Relaxed structures from a DFT study of Al on Si's site at the triple Shockley stacking fault (5,3) on (0001) in SiC (P63mc); 4H polytype

They can include metastable forms, forms that only their symmetry keeps from distorting, and reference structures, such as a clean host or a free molecule. Many lattices were held, and may come from another functional. Learned potentials proposed many of the starting structures, and made any amorphous part.

A periodic cell with the fault and a point defect at one site (1 Al, 144 C and 143 Si atoms, charge -1), relaxed in r2SCAN:
288
Lattice="9.2277 -5.3276 0 0 10.6552 0 -1.538 -0.8879 30.1988" pbc="T T T"
Si 4.614 -2.664 0.007
Si 7.69 -2.664 0.008
Si 0 0 0.007
Si 3.076 0 0.007
Si 6.152 0 0.007
Si 1.538 2.664 0.007
Si 4.614 2.664 0.007
Si 7.69 2.664 0.007
Si 0 5.328 0.007
Si 3.076 5.328 0.007
Si 6.152 5.328 0.007
Si 1.538 7.991 0.008
C 4.615 -2.664 1.903
C 7.691 -2.664 1.903
C 0.001 0 1.903
C 3.077 0 1.902
C 6.153 0 1.902
C 1.539 2.664 1.902
C 4.615 2.664 1.902
C 7.691 2.664 1.902
C 0.001 5.328 1.903
C 3.077 5.328 1.903
C 6.153 5.328 1.903
C 1.539 7.992 1.903
Si 6.153 -3.552 2.525
Si 1.539 -0.888 2.525
Si 4.615 -0.888 2.525
Si 7.691 -0.888 2.525
Si 0.001 1.776 2.525
Si 3.077 1.776 2.525
Si 6.153 1.776 2.525
Si 1.539 4.44 2.525
Si 4.615 4.44 2.525
Si 7.691 4.44 2.525
Si 0.001 7.104 2.525
Si 3.077 7.104 2.525
C 6.153 -3.552 4.413
C 1.539 -0.888 4.413
C 4.615 -0.888 4.412
C 7.691 -0.888 4.413
C 0.002 1.776 4.413
C 3.077 1.776 4.412
C 6.153 1.776 4.412
C 1.539 4.44 4.412
C 4.615 4.44 4.412
C 7.691 4.44 4.412
C 0.001 7.103 4.413
C 3.077 7.103 4.413
Si 7.691 -4.44 5.044
Si 3.077 -1.776 5.044
Si 6.153 -1.776 5.044
Si 1.539 0.888 5.044
Si 4.615 0.888 5.044
Si 7.691 0.888 5.044
Si 0.001 3.552 5.044
Si 3.077 3.552 5.044
Si 6.153 3.552 5.044
Si 1.539 6.215 5.044
Si 4.615 6.215 5.045
Si 0.001 8.879 5.044
C 7.691 -4.44 6.936
C 3.077 -1.776 6.936
C 6.153 -1.776 6.936
C 1.539 0.888 6.936
C 4.615 0.888 6.935
C 7.691 0.888 6.936
C 0.001 3.551 6.936
C 3.077 3.551 6.936
C 6.153 3.551 6.936
C 1.539 6.215 6.936
C 4.615 6.215 6.936
C 0.001 8.879 6.936
Si 6.153 -3.552 7.563
Si 1.539 -0.888 7.563
Si 4.615 -0.888 7.563
Si 7.691 -0.888 7.563
Si 0.001 1.775 7.563
Si 3.077 1.776 7.563
Si 6.153 1.775 7.563
Si 1.539 4.439 7.563
Si 4.615 4.439 7.563
Si 7.691 4.439 7.563
Si 0.001 7.103 7.563
Si 3.077 7.103 7.563
C 6.153 -3.552 9.446
C 1.539 -0.888 9.446
C 4.615 -0.888 9.446
C 7.69 -0.888 9.447
C 0.001 1.776 9.446
C 3.077 1.776 9.447
C 6.152 1.776 9.446
C 1.539 4.439 9.446
C 4.615 4.439 9.446
C 7.691 4.439 9.446
C 0.001 7.103 9.446
C 3.077 7.103 9.447
Si 4.615 -2.664 10.078
Si 7.691 -2.664 10.078
Si 0.001 0 10.078
Si 3.077 0 10.078
Si 6.153 0 10.078
Si 1.539 2.664 10.078
Si 4.615 2.664 10.078
Si 7.691 2.663 10.077
Si 0.001 5.327 10.078
Si 3.077 5.327 10.078
Si 6.153 5.327 10.078
Si 1.539 7.991 10.078
C 4.615 -2.664 11.959
C 7.691 -2.664 11.959
C 0.001 0 11.96
C 3.077 0 11.96
C 6.152 0 11.96
C 1.539 2.663 11.96
C 4.614 2.663 11.96
C 7.69 2.663 11.959
C 0.001 5.327 11.959
C 3.077 5.327 11.96
C 6.152 5.327 11.959
C 1.539 7.992 11.959
Si 7.69 -4.441 12.592
Si 3.077 -1.776 12.593
Si 6.153 -1.776 12.592
Si 1.539 0.888 12.594
Si 4.614 0.888 12.595
Si 7.691 0.887 12.592
Si 0.001 3.551 12.593
Si 3.077 3.551 12.595
Si 6.152 3.551 12.593
Si 1.539 6.216 12.592
Si 4.614 6.216 12.592
Si 0 8.879 12.592
C 7.689 -4.441 14.472
C 3.077 -1.776 14.473
C 6.154 -1.777 14.472
C 1.539 0.888 14.475
C 4.614 0.888 14.475
C 7.692 0.887 14.472
C 0.001 3.551 14.473
C 3.077 3.551 14.475
C 6.152 3.551 14.473
C 1.539 6.217 14.472
C 4.614 6.217 14.472
C -0.001 8.879 14.472
Si 6.153 -3.552 15.106
Si 1.537 -0.889 15.106
Si 4.617 -0.889 15.107
Si 7.692 -0.889 15.108
Si -0.001 1.774 15.106
Si 3.077 1.776 15.118
Si 6.154 1.774 15.107
Si 1.539 4.441 15.106
Si 4.614 4.441 15.106
Si 7.69 4.439 15.108
Si 0.001 7.103 15.106
Si 3.077 7.104 15.108
C 6.152 -3.552 16.986
C 1.534 -0.891 16.98
C 4.619 -0.891 16.98
C 7.691 -0.889 16.988
C -0.004 1.774 16.98
C 3.077 1.776 16.997
C 6.157 1.774 16.981
C 1.538 4.445 16.98
C 4.615 4.445 16.981
C 7.69 4.439 16.988
C 0.001 7.103 16.986
C 3.077 7.104 16.988
Si 4.616 -2.664 17.626
Si 7.689 -2.665 17.626
Si 0.002 0.001 17.623
Si 3.076 -0.012 17.633
Si 6.151 0.001 17.623
Si 1.528 2.67 17.633
Si 4.625 2.67 17.633
Si 7.691 2.663 17.626
Si 0.001 5.329 17.626
Si 3.077 5.325 17.623
Si 6.152 5.329 17.626
Si 1.537 7.991 17.626
C 4.62 -2.678 19.515
C 7.674 -2.662 19.515
C 3.076 -0.087 19.482
C 0.004 0.002 19.512
C 6.149 0.002 19.512
C 1.463 2.707 19.482
C 4.689 2.707 19.482
C 7.705 2.666 19.515
C -0.009 5.34 19.515
C 3.076 5.323 19.512
C 6.162 5.34 19.515
C 1.532 7.977 19.515
Si 6.152 -3.552 20.138
Si 1.55 -0.894 20.128
Si 4.602 -0.894 20.127
Si 7.685 -0.885 20.133
Si 0.001 1.789 20.128
Al 3.076 1.776 20.129
Si 6.151 1.789 20.128
Si 1.527 4.432 20.128
Si 4.625 4.432 20.128
Si 7.695 4.442 20.134
Si 0 7.103 20.138
Si 3.076 7.098 20.134
C 6.151 -3.552 22.03
C 1.537 -0.888 22.026
C 4.613 -0.888 22.026
C 7.689 -0.888 22.026
C 0 1.775 22.026
C 6.151 1.775 22.026
C 1.538 4.439 22.026
C 4.613 4.439 22.026
C 7.69 4.439 22.026
C 0 7.103 22.03
C 3.075 7.102 22.026
C 3.075 1.775 22.111
Si 7.693 -4.439 22.647
Si 3.075 -1.774 22.645
Si 6.149 -1.774 22.647
Si 7.686 0.889 22.647
Si 6.149 3.55 22.645
Si 0.002 3.55 22.645
Si 1.538 6.212 22.647
Si 4.613 6.211 22.647
Si 0.002 8.881 22.647
Si 1.549 0.894 22.656
Si 4.602 0.894 22.656
Si 3.075 3.538 22.656
C 7.688 -4.441 24.542
C 3.075 -1.776 24.541
C 6.152 -1.776 24.542
C 7.69 0.887 24.542
C 0 3.551 24.541
C 6.151 3.551 24.541
C 1.538 6.216 24.542
C 4.613 6.216 24.542
C -0.002 8.879 24.542
C 1.529 0.883 24.555
C 4.622 0.883 24.555
C 3.075 3.561 24.555
Si 4.614 -2.663 25.166
Si 7.69 -2.665 25.166
Si -0.002 -0.001 25.172
Si 3.075 0.001 25.169
Si 6.153 -0.001 25.172
Si 1.539 2.663 25.169
Si 4.612 2.663 25.169
Si 7.689 2.663 25.166
Si 0.001 5.327 25.166
Si 3.075 5.329 25.173
Si 6.15 5.327 25.166
Si 1.537 7.992 25.166
C 4.614 -2.663 27.066
C 7.69 -2.665 27.066
C -0.003 -0.002 27.071
C 3.076 -0.001 27.069
C 6.154 -0.002 27.071
C 1.537 2.664 27.069
C 4.614 2.664 27.069
C 7.689 2.663 27.066
C 0.001 5.327 27.066
C 3.076 5.331 27.071
C 6.151 5.327 27.066
C 1.537 7.992 27.066
Si 7.688 -4.441 27.687
Si 3.076 -1.776 27.686
Si 6.153 -1.777 27.687
Si 1.537 0.887 27.686
Si 4.614 0.887 27.686
Si 7.691 0.887 27.687
Si 0 3.551 27.686
Si 3.076 3.552 27.686
Si 6.151 3.551 27.686
Si 1.538 6.216 27.687
Si 4.614 6.216 27.687
Si -0.001 8.879 27.687
C 7.689 -4.44 29.578
C 3.076 -1.777 29.578
C 6.152 -1.777 29.579
C 1.538 0.888 29.578
C 4.614 0.888 29.578
C 7.691 0.888 29.578
C 0 3.552 29.578
C 3.076 3.552 29.578
C 6.152 3.552 29.578
C 1.538 6.216 29.578
C 4.615 6.216 29.578
C 0 8.879 29.578

A periodic cell with the fault and a point defect at one site (1 Al, 144 C and 143 Si atoms, charge -1), relaxed in r2SCAN:
288
Lattice="9.2277 -5.3276 0 0 10.6552 0 -1.538 -0.8879 30.1988" pbc="T T T"
Si 4.615 -2.664 0.013
Si 7.689 -2.665 0.013
Si 0.002 0.001 0.01
Si 3.076 -0.012 0.021
Si 6.151 0.001 0.01
Si 1.528 2.67 0.021
Si 4.624 2.669 0.021
Si 7.69 2.663 0.013
Si 0.001 5.329 0.013
Si 3.076 5.326 0.01
Si 6.151 5.329 0.013
Si 1.537 7.991 0.013
C 4.62 -2.678 1.902
C 7.675 -2.662 1.902
C 3.076 -0.087 1.87
C 0.004 0.002 1.899
C 6.149 0.002 1.899
C 1.463 2.707 1.869
C 4.689 2.707 1.87
C 7.705 2.666 1.902
C -0.009 5.34 1.902
C 3.076 5.324 1.9
C 6.162 5.34 1.902
C 1.532 7.977 1.902
Si 6.152 -3.551 2.525
Si 1.55 -0.894 2.515
Si 4.602 -0.894 2.515
Si 7.685 -0.885 2.521
Si 0.001 1.79 2.515
Al 3.076 1.776 2.516
Si 6.151 1.79 2.515
Si 1.527 4.433 2.515
Si 4.626 4.432 2.515
Si 7.695 4.443 2.521
Si 0 7.104 2.524
Si 3.076 7.098 2.521
C 6.152 -3.552 4.416
C 1.538 -0.888 4.413
C 4.614 -0.888 4.413
C 7.689 -0.887 4.413
C 0.001 1.776 4.413
C 6.152 1.776 4.413
C 1.538 4.439 4.413
C 4.614 4.439 4.413
C 7.691 4.44 4.414
C 0 7.103 4.415
C 3.076 7.102 4.413
C 3.076 1.776 4.498
Si 7.693 -4.438 5.038
Si 3.076 -1.774 5.037
Si 6.149 -1.774 5.038
Si 1.548 0.894 5.047
Si 4.603 0.894 5.047
Si 7.687 0.89 5.038
Si 3.076 3.54 5.047
Si 0.002 3.55 5.037
Si 6.15 3.55 5.038
Si 1.538 6.212 5.038
Si 4.614 6.212 5.038
Si 0.003 8.881 5.038
C 7.688 -4.441 6.939
C 3.075 -1.776 6.939
C 6.152 -1.777 6.939
C 7.69 0.887 6.938
C 0 3.551 6.939
C 6.15 3.551 6.939
C 1.537 6.216 6.938
C 4.614 6.216 6.938
C -0.002 8.878 6.939
C 1.529 0.882 6.951
C 4.622 0.882 6.951
C 3.075 3.562 6.951
Si 6.151 -3.552 7.556
Si 1.536 -0.888 7.56
Si 4.615 -0.888 7.56
Si 7.69 -0.889 7.556
Si -0.001 1.774 7.56
Si 3.075 1.776 7.552
Si 6.152 1.774 7.56
Si 1.539 4.441 7.56
Si 4.612 4.441 7.56
Si 7.688 4.439 7.556
Si -0.001 7.103 7.556
Si 3.076 7.104 7.556
C 6.151 -3.552 9.45
C 1.537 -0.891 9.453
C 4.613 -0.89 9.453
C 7.688 -0.888 9.45
C -0.003 1.776 9.453
C 3.075 1.775 9.45
C 6.153 1.777 9.454
C 1.535 4.44 9.453
C 4.615 4.44 9.454
C 7.69 4.44 9.451
C -0.001 7.103 9.45
C 3.075 7.102 9.451
Si 4.613 -2.665 10.073
Si 7.688 -2.663 10.073
Si 0 0 10.073
Si 3.075 0 10.072
Si 6.151 0 10.073
Si 1.538 2.663 10.072
Si 4.613 2.663 10.072
Si 7.69 2.664 10.074
Si -0.001 5.327 10.073
Si 3.075 5.327 10.073
Si 6.152 5.328 10.073
Si 1.538 7.99 10.073
C 4.614 -2.665 11.966
C 7.689 -2.663 11.966
C 0 0 11.966
C 3.076 -0.001 11.965
C 6.152 0 11.966
C 1.538 2.663 11.965
C 4.614 2.664 11.966
C 7.69 2.664 11.966
C -0.001 5.328 11.966
C 3.076 5.327 11.966
C 6.152 5.328 11.966
C 1.538 7.99 11.966
Si 7.69 -4.439 12.589
Si 3.075 -1.777 12.588
Si 6.151 -1.776 12.589
Si 1.538 0.888 12.588
Si 4.613 0.888 12.588
Si 7.689 0.888 12.589
Si 0 3.552 12.588
Si 3.076 3.551 12.588
Si 6.152 3.552 12.588
Si 1.538 6.215 12.589
Si 4.614 6.215 12.589
Si 0 8.879 12.589
C 7.69 -4.439 14.479
C 3.076 -1.776 14.479
C 6.152 -1.776 14.479
C 1.538 0.888 14.479
C 4.614 0.888 14.479
C 7.69 0.888 14.479
C 0 3.552 14.479
C 3.076 3.551 14.479
C 6.152 3.552 14.479
C 1.538 6.215 14.479
C 4.614 6.215 14.479
C 0 8.879 14.479
Si 6.152 -3.552 15.104
Si 1.538 -0.888 15.103
Si 4.614 -0.888 15.103
Si 7.69 -0.888 15.103
Si 0 1.776 15.103
Si 3.076 1.776 15.103
Si 6.152 1.776 15.103
Si 1.538 4.439 15.103
Si 4.614 4.44 15.103
Si 7.69 4.44 15.103
Si 0 7.103 15.104
Si 3.076 7.103 15.103
C 6.152 -3.551 16.991
C 1.538 -0.888 16.991
C 4.614 -0.888 16.991
C 7.69 -0.888 16.991
C 0 1.776 16.991
C 3.076 1.776 16.991
C 6.152 1.776 16.991
C 1.538 4.44 16.991
C 4.615 4.44 16.991
C 7.69 4.44 16.991
C 0 7.104 16.991
C 3.076 7.103 16.991
Si 4.614 -2.664 17.622
Si 7.69 -2.663 17.622
Si 0.001 0 17.622
Si 3.076 0 17.622
Si 6.152 0 17.622
Si 1.539 2.664 17.622
Si 4.614 2.664 17.622
Si 7.69 2.664 17.622
Si 0.001 5.328 17.622
Si 3.076 5.328 17.622
Si 6.152 5.328 17.622
Si 1.539 7.991 17.622
C 4.614 -2.664 19.513
C 7.69 -2.664 19.513
C 0 0 19.513
C 3.076 0 19.513
C 6.152 0 19.513
C 1.538 2.664 19.513
C 4.614 2.664 19.514
C 7.69 2.664 19.514
C 0 5.328 19.513
C 3.076 5.328 19.513
C 6.152 5.328 19.513
C 1.538 7.991 19.513
Si 6.152 -3.552 20.14
Si 1.538 -0.888 20.14
Si 4.614 -0.888 20.14
Si 7.69 -0.888 20.14
Si 0 1.776 20.14
Si 3.076 1.776 20.141
Si 6.152 1.776 20.14
Si 1.538 4.44 20.14
Si 4.614 4.44 20.14
Si 7.69 4.44 20.14
Si 0 7.103 20.14
Si 3.076 7.103 20.14
C 6.152 -3.553 22.023
C 1.538 -0.888 22.024
C 4.613 -0.889 22.024
C 7.69 -0.889 22.023
C 0 1.775 22.024
C 3.076 1.775 22.024
C 6.151 1.775 22.023
C 1.538 4.439 22.023
C 4.613 4.439 22.023
C 7.689 4.439 22.024
C 0 7.103 22.023
C 3.075 7.103 22.023
Si 7.69 -4.44 22.655
Si 3.075 -1.776 22.655
Si 6.152 -1.777 22.654
Si 1.538 0.888 22.655
Si 4.613 0.887 22.655
Si 7.689 0.887 22.654
Si 0 3.551 22.655
Si 3.075 3.551 22.655
Si 6.151 3.551 22.654
Si 1.538 6.215 22.654
Si 4.613 6.215 22.654
Si 0 8.879 22.655
C 7.689 -4.441 24.536
C 3.076 -1.776 24.536
C 6.152 -1.777 24.535
C 1.538 0.888 24.536
C 4.614 0.887 24.536
C 7.689 0.887 24.535
C 0 3.551 24.536
C 3.075 3.551 24.536
C 6.151 3.551 24.535
C 1.538 6.216 24.535
C 4.613 6.215 24.535
C -0.001 8.879 24.536
Si 4.614 -2.664 25.173
Si 7.69 -2.664 25.174
Si 0 0 25.176
Si 3.075 0 25.175
Si 6.152 -0.001 25.173
Si 1.538 2.663 25.176
Si 4.613 2.663 25.174
Si 7.689 2.663 25.173
Si 0 5.328 25.173
Si 3.075 5.328 25.173
Si 6.151 5.327 25.173
Si 1.538 7.991 25.174
C 4.615 -2.665 27.058
C 7.69 -2.665 27.06
C 0.001 0 27.061
C 3.075 0 27.061
C 6.153 -0.002 27.058
C 1.538 2.663 27.061
C 4.613 2.663 27.06
C 7.688 2.663 27.058
C 0 5.329 27.058
C 3.075 5.329 27.058
C 6.15 5.326 27.058
C 1.538 7.992 27.059
Si 7.688 -4.441 27.692
Si 3.078 -1.777 27.692
Si 6.153 -1.777 27.693
Si 1.538 0.888 27.704
Si 4.615 0.886 27.692
Si 7.69 0.888 27.691
Si 0 3.553 27.692
Si 3.075 3.553 27.692
Si 6.151 3.551 27.693
Si 1.538 6.217 27.693
Si 4.614 6.215 27.692
Si -0.002 8.879 27.692
C 7.686 -4.442 29.566
C 3.08 -1.779 29.566
C 6.153 -1.777 29.573
C 1.538 0.888 29.583
C 4.618 0.886 29.566
C 7.69 0.888 29.571
C 0 3.557 29.566
C 3.077 3.557 29.566
C 6.151 3.551 29.573
C 1.538 6.217 29.573
C 4.614 6.216 29.571
C -0.004 8.876 29.566

A periodic cell with the fault and a point defect at one site (1 Al, 144 C and 143 Si atoms, charge -1), relaxed in r2SCAN:
288
Lattice="9.2277 -5.3276 0 0 10.6552 0 -1.538 -0.8879 30.1988" pbc="T T T"
Si 4.621 -2.666 0.003
Si 7.705 -2.656 -0.003
Al 0.001 0.001 0.01
Si 3.076 -0.014 -0.003
Si 6.153 0.001 0.004
Si 1.525 2.672 -0.003
Si 4.609 2.662 0.003
Si 7.678 2.674 -0.003
Si 0.001 5.336 0.003
Si 3.077 5.329 0.004
Si 6.154 5.313 -0.003
Si 1.552 8.001 -0.003
C 4.616 -2.663 1.901
C 7.693 -2.662 1.901
C 3.076 -0.001 1.901
C 6.153 0.002 1.903
C 1.536 2.666 1.901
C 4.614 2.665 1.901
C 7.689 2.667 1.901
C 0.001 5.33 1.901
C 3.077 5.329 1.903
C 6.153 5.327 1.901
C 1.541 7.995 1.901
C 0.001 0.001 1.991
Si 6.156 -3.552 2.516
Si 1.528 -0.88 2.53
Si 4.612 -0.886 2.519
Si 7.692 -0.889 2.519
Si 0.001 1.764 2.53
Si 3.073 1.775 2.516
Si 6.154 1.78 2.52
Si 1.538 4.439 2.52
Si 4.617 4.442 2.52
Si 7.702 4.447 2.53
Si 0.001 7.109 2.516
Si 3.075 7.107 2.519
C 6.153 -3.551 4.413
C 1.547 -0.892 4.429
C 4.615 -0.888 4.414
C 7.691 -0.885 4.414
C 0 1.787 4.429
C 3.075 1.776 4.413
C 6.15 1.777 4.414
C 1.538 4.443 4.415
C 4.613 4.44 4.415
C 7.681 4.436 4.429
C 0 7.106 4.413
C 3.078 7.105 4.414
Si 7.691 -4.44 5.042
Si 3.078 -1.776 5.045
Si 6.153 -1.775 5.039
Si 1.537 0.888 5.042
Si 4.613 0.888 5.038
Si 7.69 0.891 5.038
Si 0 3.555 5.045
Si 3.075 3.552 5.038
Si 6.15 3.552 5.045
Si 1.538 6.218 5.038
Si 4.615 6.216 5.039
Si 0 8.882 5.042
C 7.689 -4.439 6.942
C 3.078 -1.777 6.943
C 6.152 -1.775 6.939
C 1.538 0.889 6.942
C 4.612 0.887 6.938
C 7.688 0.89 6.939
C -0.001 3.556 6.944
C 3.074 3.552 6.939
C 6.148 3.55 6.944
C 1.538 6.217 6.938
C 4.614 6.215 6.939
C -0.001 8.879 6.942
Si 6.151 -3.552 7.558
Si 1.538 -0.888 7.559
Si 4.614 -0.888 7.559
Si 7.689 -0.886 7.559
Si -0.001 1.777 7.559
Si 3.075 1.776 7.558
Si 6.15 1.776 7.559
Si 1.537 4.442 7.559
Si 4.612 4.439 7.559
Si 7.688 4.439 7.559
Si -0.001 7.104 7.559
Si 3.076 7.103 7.559
C 6.151 -3.552 9.451
C 1.537 -0.888 9.451
C 4.614 -0.888 9.451
C 7.688 -0.887 9.451
C -0.001 1.776 9.451
C 3.075 1.776 9.451
C 6.151 1.775 9.451
C 1.537 4.44 9.451
C 4.612 4.44 9.451
C 7.689 4.44 9.451
C -0.001 7.103 9.451
C 3.075 7.103 9.451
Si 4.613 -2.664 10.074
Si 7.689 -2.664 10.074
Si -0.001 0 10.074
Si 3.075 0 10.074
Si 6.151 0 10.075
Si 1.537 2.664 10.074
Si 4.613 2.664 10.074
Si 7.689 2.664 10.074
Si -0.001 5.328 10.074
Si 3.075 5.328 10.075
Si 6.151 5.328 10.074
Si 1.537 7.991 10.074
C 4.613 -2.664 11.965
C 7.689 -2.664 11.965
C 0 0 11.965
C 3.075 0 11.965
C 6.151 0 11.965
C 1.538 2.664 11.965
C 4.613 2.664 11.965
C 7.689 2.664 11.965
C -0.001 5.328 11.965
C 3.075 5.328 11.965
C 6.151 5.328 11.965
C 1.537 7.991 11.965
Si 7.689 -4.44 12.589
Si 3.075 -1.776 12.589
Si 6.151 -1.776 12.59
Si 1.538 0.888 12.589
Si 4.613 0.888 12.589
Si 7.689 0.888 12.59
Si 0 3.552 12.589
Si 3.076 3.552 12.59
Si 6.151 3.552 12.589
Si 1.537 6.216 12.59
Si 4.613 6.215 12.59
Si -0.001 8.879 12.589
C 7.69 -4.44 14.478
C 3.076 -1.776 14.478
C 6.152 -1.776 14.478
C 1.538 0.888 14.478
C 4.614 0.888 14.478
C 7.69 0.888 14.478
C 0 3.552 14.478
C 3.076 3.552 14.478
C 6.152 3.552 14.478
C 1.538 6.216 14.478
C 4.614 6.215 14.478
C 0 8.879 14.478
Si 6.152 -3.552 15.104
Si 1.538 -0.888 15.104
Si 4.614 -0.888 15.104
Si 7.69 -0.888 15.104
Si 0 1.776 15.104
Si 3.076 1.776 15.104
Si 6.152 1.776 15.104
Si 1.538 4.44 15.104
Si 4.614 4.439 15.104
Si 7.69 4.44 15.104
Si 0 7.104 15.104
Si 3.076 7.103 15.104
C 6.153 -3.552 16.99
C 1.539 -0.888 16.99
C 4.615 -0.888 16.99
C 7.691 -0.888 16.99
C 0.001 1.776 16.99
C 3.077 1.776 16.99
C 6.153 1.776 16.99
C 1.539 4.44 16.99
C 4.615 4.439 16.99
C 7.691 4.44 16.99
C 0.001 7.104 16.99
C 3.077 7.103 16.99
Si 4.615 -2.664 17.623
Si 7.691 -2.664 17.623
Si 0.001 0 17.623
Si 3.077 0 17.623
Si 6.153 0 17.623
Si 1.539 2.664 17.623
Si 4.615 2.664 17.623
Si 7.691 2.664 17.623
Si 0.001 5.328 17.623
Si 3.077 5.327 17.623
Si 6.153 5.327 17.623
Si 1.539 7.991 17.623
C 4.615 -2.664 19.512
C 7.691 -2.664 19.512
C 0.001 0 19.513
C 3.077 0 19.512
C 6.153 0 19.512
C 1.539 2.664 19.512
C 4.615 2.664 19.512
C 7.691 2.664 19.513
C 0.001 5.328 19.512
C 3.077 5.328 19.512
C 6.153 5.328 19.513
C 1.539 7.991 19.512
Si 6.153 -3.552 20.142
Si 1.539 -0.888 20.142
Si 4.615 -0.888 20.14
Si 7.691 -0.888 20.141
Si 0.001 1.776 20.142
Si 3.077 1.776 20.141
Si 6.153 1.776 20.142
Si 1.539 4.44 20.14
Si 4.615 4.44 20.142
Si 7.691 4.44 20.142
Si 0.001 7.104 20.142
Si 3.077 7.103 20.141
C 6.153 -3.552 22.023
C 1.539 -0.888 22.023
C 4.615 -0.888 22.02
C 7.691 -0.887 22.022
C 0.001 1.776 22.023
C 3.076 1.776 22.022
C 6.153 1.776 22.023
C 1.539 4.44 22.02
C 4.615 4.44 22.023
C 7.69 4.44 22.023
C 0.001 7.104 22.023
C 3.077 7.103 22.022
Si 7.691 -4.44 22.657
Si 3.078 -1.776 22.654
Si 6.152 -1.775 22.654
Si 1.539 0.888 22.656
Si 4.614 0.887 22.654
Si 7.691 0.888 22.656
Si 0.002 3.553 22.654
Si 3.076 3.552 22.654
Si 6.153 3.552 22.657
Si 1.539 6.215 22.654
Si 4.615 6.215 22.656
Si 0.001 8.88 22.657
C 7.691 -4.438 24.536
C 3.079 -1.775 24.532
C 6.152 -1.774 24.533
C 1.538 0.888 24.536
C 4.614 0.887 24.532
C 7.691 0.889 24.536
C 0.002 3.554 24.533
C 3.075 3.552 24.532
C 6.152 3.552 24.536
C 1.54 6.214 24.532
C 4.616 6.216 24.536
C 0.002 8.88 24.536
Si 4.616 -2.663 25.174
Si 7.691 -2.659 25.171
Si 0 0 25.179
Si 3.076 0 25.174
Si 6.153 0.002 25.174
Si 1.538 2.664 25.174
Si 4.611 2.662 25.17
Si 7.691 2.666 25.179
Si 0.002 5.33 25.174
Si 3.078 5.327 25.174
Si 6.154 5.328 25.179
Si 1.543 7.99 25.17
C 7.691 -2.653 27.048
C 4.606 2.66 27.047
C 1.548 7.987 27.048
C 4.618 -2.663 27.061
C -0.001 0 27.063
C 3.075 -0.002 27.061
C 6.152 0.004 27.061
C 1.535 2.664 27.061
C 7.691 2.667 27.063
C 0.002 5.332 27.061
C 3.079 5.326 27.061
C 6.154 5.328 27.063
Si 7.691 -4.427 27.702
Si 3.079 -1.779 27.692
Si 6.155 -1.771 27.692
Si 1.534 0.886 27.694
Si 4.611 0.889 27.691
Si 7.691 0.895 27.694
Si 3.075 3.549 27.692
Si 6.142 3.547 27.702
Si -0.002 3.556 27.692
Si 1.543 6.217 27.691
Si 4.62 6.214 27.694
Si 0.011 8.874 27.702
C 7.691 -4.357 29.547
C 6.082 3.512 29.547
C 0.071 8.84 29.547
C 3.092 -1.778 29.575
C 6.149 -1.76 29.575
C 1.535 0.887 29.576
C 4.604 0.878 29.575
C 7.691 0.894 29.576
C 3.062 3.549 29.575
C 0.005 3.568 29.575
C 1.549 6.206 29.575
C 4.619 6.214 29.576
